Relaxed structures from a DFT study of Ti-Si divacancy in TiSi2 (Cmcm)

They can include metastable forms and reference structures, such as a clean host or a free molecule. Learned potentials proposed many of the starting structures, and made any amorphous part.

A periodic cell (Si71Ti35), relaxed in r2SCAN:
106
Lattice="10.5808 0 0 0 0 10.6955 0 -13.514 0" pbc="T T T"
Si 8.838 -12.756 0.886
Si 3.507 -10.279 0.914
Si 0.018 -10.219 0.892
Si 7.046 -10.151 0.885
Ti 1.757 -8.172 0.885
Ti 5.267 -8.183 0.887
Ti 8.808 -8.164 0.882
Si 3.513 -5.982 0.876
Si 7.042 -5.989 0.885
Si 10.571 -5.997 0.886
Si 1.752 -3.381 0.886
Si 5.279 -3.399 0.885
Si 8.805 -3.396 0.882
Ti 3.546 -1.44 0.875
Ti 7.052 -1.415 0.888
Ti 10.561 -1.403 0.9
Si 5.074 -12.625 0.963
Ti 7.019 -12.14 2.648
Si 1.772 -0.578 2.553
Ti 10.527 -12.145 2.719
Si 1.777 -10.252 2.652
Si 5.259 -10.205 2.658
Si 8.806 -10.157 2.664
Si 3.511 -7.558 2.663
Si 7.036 -7.584 2.662
Si 10.577 -7.595 2.666
Ti 1.75 -5.393 2.665
Ti 5.278 -5.391 2.664
Ti 8.807 -5.386 2.665
Si 3.506 -3.382 2.66
Si 7.04 -3.39 2.664
Si 10.579 -3.376 2.662
Si 8.797 -0.816 2.672
Si 5.247 -0.739 2.654
Si 1.868 -12.649 4.343
Si 5.158 -12.666 4.38
Si 3.512 -10.244 4.419
Si 7.042 -10.162 4.441
Si 10.566 -10.162 4.445
Ti 1.762 -8.19 4.437
Ti 5.269 -8.181 4.441
Ti 8.802 -8.16 4.45
Si 3.511 -5.984 4.449
Si 7.04 -5.989 4.443
Si 10.573 -5.992 4.442
Si 1.746 -3.387 4.435
Si 5.272 -3.391 4.438
Si 8.808 -3.39 4.45
Ti 3.493 -1.389 4.427
Ti 7.043 -1.41 4.442
Ti 10.575 -1.406 4.438
Si 8.785 -12.753 4.453
Ti 3.506 -12.126 6.243
Ti 7.03 -12.146 6.217
Ti 10.572 -12.143 6.219
Si 1.752 -10.137 6.236
Si 5.274 -10.137 6.232
Si 8.807 -10.145 6.225
Si 3.51 -7.574 6.225
Si 7.038 -7.563 6.227
Si 10.574 -7.562 6.227
Ti 1.753 -5.376 6.229
Ti 5.276 -5.377 6.228
Ti 8.805 -5.38 6.232
Si 3.509 -3.363 6.225
Si 7.039 -3.379 6.229
Si 10.572 -3.368 6.232
Si 5.271 -0.755 6.2
Si 8.811 -0.814 6.236
Si 1.747 -0.744 6.187
Si 1.745 -12.772 8.018
Si 5.289 -12.738 8.002
Si 8.791 -12.73 8.005
Si 7.038 -10.163 8.015
Si 10.577 -10.164 8.018
Si 3.51 -10.146 8.016
Ti 1.749 -8.156 8.014
Ti 5.281 -8.155 8.007
Ti 8.803 -8.165 8.01
Si 3.511 -5.993 8.013
Si 7.04 -5.982 8.012
Si 10.574 -5.985 8.013
Si 1.755 -3.38 8.022
Si 5.269 -3.387 8.014
Si 8.81 -3.391 8.015
Ti 0.012 -1.394 8.03
Ti 3.503 -1.389 8.02
Ti 7.036 -1.402 8.011
Ti 3.543 -12.121 9.723
Ti 7.034 -12.139 9.816
Ti 10.536 -12.138 9.755
Si 1.759 -10.188 9.826
Si 8.809 -10.15 9.802
Si 5.278 -10.139 9.788
Si 3.511 -7.582 9.798
Si 7.04 -7.566 9.797
Si 10.572 -7.572 9.795
Ti 1.751 -5.387 9.797
Ti 5.278 -5.39 9.793
Ti 8.808 -5.382 9.794
Si 3.512 -3.37 9.8
Si 7.038 -3.381 9.797
Si 10.579 -3.368 9.804
Si 8.807 -0.802 9.79
Si 5.287 -0.726 9.829
Si 1.77 -0.543 9.965

A periodic cell (Si71Ti35), relaxed in r2SCAN:
106
Lattice="10.5808 0 0 0 0 10.6955 0 -13.514 0" pbc="T T T"
Ti 10.538 -1.359 0.839
Si 5.26 -12.839 0.912
Si 8.806 -12.711 0.881
Si 0 -10.155 0.892
Si 3.52 -10.154 0.886
Si 7.047 -10.144 0.89
Ti 1.764 -8.146 0.89
Ti 5.292 -8.139 0.89
Ti 8.822 -8.145 0.886
Si 0.005 -5.956 0.889
Si 3.531 -5.978 0.893
Si 7.054 -5.951 0.89
Si 5.309 -3.358 0.861
Si 8.828 -3.371 0.893
Si 1.799 -3.291 0.909
Ti 7.018 -1.39 0.9
Si 1.774 -12.88 0.958
Ti 3.551 -12.101 2.672
Ti 7.046 -12.109 2.672
Ti 10.569 -12.134 2.672
Si 1.757 -10.155 2.672
Si 5.287 -10.132 2.672
Si 8.813 -10.137 2.672
Si 3.526 -7.561 2.672
Si 0.001 -7.54 2.672
Si 7.06 -7.541 2.672
Ti 1.765 -5.362 2.672
Ti 8.825 -5.366 2.672
Ti 5.282 -5.338 2.672
Si 7.075 -3.37 2.672
Si 0.034 -3.308 2.672
Si 3.609 -3.337 2.673
Ti 2.209 -1.254 2.669
Si 4.966 -0.954 2.671
Si 8.801 -0.757 2.672
Si 1.774 -12.883 4.385
Si 5.26 -12.839 4.431
Si 1.799 -3.289 4.434
Ti 7.018 -1.389 4.444
Si 8.805 -12.712 4.463
Si 0 -10.155 4.452
Si 3.52 -10.155 4.458
Si 7.047 -10.144 4.454
Ti 1.764 -8.146 4.454
Ti 5.292 -8.139 4.453
Ti 8.822 -8.145 4.458
Si 0.005 -5.956 4.455
Si 3.531 -5.978 4.451
Si 7.054 -5.951 4.454
Si 5.309 -3.357 4.483
Si 8.828 -3.371 4.45
Ti 10.538 -1.359 4.505
Ti 0.006 -12.131 6.228
Ti 3.516 -12.139 6.242
Ti 7.045 -12.119 6.229
Si 1.762 -10.145 6.233
Si 5.285 -10.143 6.232
Si 8.814 -10.14 6.238
Si 0.009 -7.541 6.237
Si 3.525 -7.546 6.244
Si 7.054 -7.544 6.236
Ti 5.29 -5.369 6.241
Ti 8.825 -5.361 6.241
Ti 1.778 -5.337 6.217
Si 0.007 -3.352 6.233
Si 7.063 -3.371 6.239
Si 3.543 -3.298 6.204
Si 5.17 -0.868 6.172
Si 1.863 -0.845 6.166
Si 8.79 -0.788 6.246
Si 1.756 -12.815 8.02
Si 5.287 -12.825 8.02
Si 8.809 -12.713 8.02
Si 0 -10.158 8.019
Si 3.525 -10.167 8.02
Si 7.048 -10.151 8.02
Ti 1.766 -8.153 8.019
Ti 5.29 -8.15 8.019
Ti 8.82 -8.146 8.019
Si 0.018 -5.96 8.02
Si 7.053 -5.967 8.02
Si 3.519 -5.946 8.02
Si 1.775 -3.387 8.02
Si 5.285 -3.401 8.02
Si 8.831 -3.375 8.02
Ti 0.004 -1.369 8.02
Ti 3.509 -1.408 8.02
Ti 7.03 -1.383 8.02
Ti 0.006 -12.13 9.81
Ti 3.517 -12.138 9.797
Ti 7.045 -12.119 9.81
Si 1.762 -10.145 9.806
Si 5.285 -10.143 9.806
Si 8.814 -10.139 9.801
Si 0.009 -7.541 9.802
Si 3.525 -7.546 9.796
Si 7.054 -7.544 9.803
Ti 5.29 -5.369 9.798
Ti 8.825 -5.361 9.799
Ti 1.778 -5.337 9.822
Si 0.007 -3.353 9.807
Si 7.063 -3.37 9.8
Si 3.543 -3.3 9.835
Si 8.79 -0.788 9.793
Si 5.171 -0.868 9.867
Si 1.864 -0.845 9.874

A periodic cell (Si71Ti35), relaxed in r2SCAN:
106
Lattice="10.5808 0 0 0 0 10.6955 0 -13.514 0" pbc="T T T"
Si 5.263 -12.759 0.885
Si 8.846 -12.758 0.885
Si 1.764 -12.704 0.872
Si 0.005 -10.14 0.882
Si 3.523 -10.14 0.882
Si 7.054 -10.133 0.89
Ti 1.764 -8.138 0.885
Ti 5.293 -8.135 0.888
Ti 8.816 -8.135 0.888
Si -0.001 -5.97 0.889
Si 3.529 -5.97 0.889
Si 7.054 -5.933 0.894
Si 1.764 -3.324 0.853
Si 5.273 -3.323 0.883
Si 8.836 -3.323 0.883
Ti 7.055 -1.381 0.909
Ti 1.763 -1.241 2.288
Si 0.01 -3.286 2.647
Si 3.518 -3.286 2.647
Si 5.13 -0.848 2.598
Si 8.979 -0.848 2.598
Ti 3.538 -12.115 2.67
Ti 7.054 -12.115 2.656
Ti 10.571 -12.114 2.67
Si 1.764 -10.143 2.662
Si 5.29 -10.139 2.666
Si 8.819 -10.138 2.666
Si 0.003 -7.549 2.672
Si 3.526 -7.549 2.672
Si 7.054 -7.542 2.665
Ti 1.764 -5.362 2.678
Ti 5.277 -5.342 2.666
Ti 8.832 -5.343 2.666
Si 7.054 -3.368 2.666
Si 1.764 -12.989 4.31
Si 5.293 -12.785 4.436
Si 8.816 -12.785 4.436
Si 0.003 -10.163 4.449
Si 3.525 -10.163 4.449
Si 7.054 -5.963 4.446
Si 1.764 -3.354 4.438
Ti 7.055 -1.38 4.428
Si 7.054 -10.154 4.451
Ti 1.764 -8.15 4.451
Ti 5.289 -8.146 4.451
Ti 8.82 -8.146 4.451
Si 0.002 -5.966 4.454
Si 3.527 -5.967 4.454
Si 5.289 -3.383 4.458
Si 8.82 -3.383 4.458
Ti 3.564 -1.395 4.538
Ti 10.545 -1.395 4.538
Ti 0.011 -12.146 6.227
Ti 3.517 -12.146 6.227
Ti 7.054 -12.126 6.232
Si 1.764 -10.156 6.227
Si 5.288 -10.146 6.234
Si 8.821 -10.146 6.234
Si 0.002 -7.545 6.238
Si 3.526 -7.545 6.238
Si 7.054 -7.546 6.234
Ti 1.764 -5.381 6.237
Ti 5.293 -5.368 6.237
Ti 8.816 -5.368 6.237
Si 0.005 -3.386 6.244
Si 3.524 -3.386 6.244
Si 7.054 -3.362 6.235
Si 1.764 -0.769 6.267
Si 5.312 -0.804 6.255
Si 8.797 -0.804 6.255
Si 5.299 -12.773 8.042
Si 8.81 -12.772 8.042
Si 3.529 -10.156 8.014
Si 7.054 -10.151 8.017
Si 10.58 -10.156 8.014
Ti 1.764 -8.146 8.014
Ti 5.294 -8.147 8.014
Ti 8.816 -8.147 8.014
Si 0.005 -5.954 8.026
Si 3.524 -5.954 8.026
Si 7.054 -5.965 8.021
Si 1.764 -3.393 8.015
Si 5.29 -3.391 8.021
Si 8.819 -3.391 8.021
Ti 0.012 -1.396 8.038
Ti 3.516 -1.396 8.038
Si 1.764 -12.824 8.09
Ti 7.054 -1.382 8.053
Ti 0 -12.103 9.784
Ti 3.528 -12.104 9.784
Ti 7.054 -12.115 9.818
Si 1.764 -10.124 9.794
Si 5.295 -10.133 9.801
Si 8.814 -10.133 9.801
Si 0.002 -7.546 9.797
Si 3.526 -7.547 9.797
Si 7.054 -7.532 9.805
Ti 5.291 -5.364 9.802
Ti 8.818 -5.364 9.802
Ti 1.764 -5.316 9.826
Si 7.054 -3.37 9.816
Si 3.556 -3.302 9.816
Si 10.553 -3.302 9.816
Si 5.178 -0.85 9.875
Si 8.931 -0.85 9.875
Si 1.764 -0.942 10.036
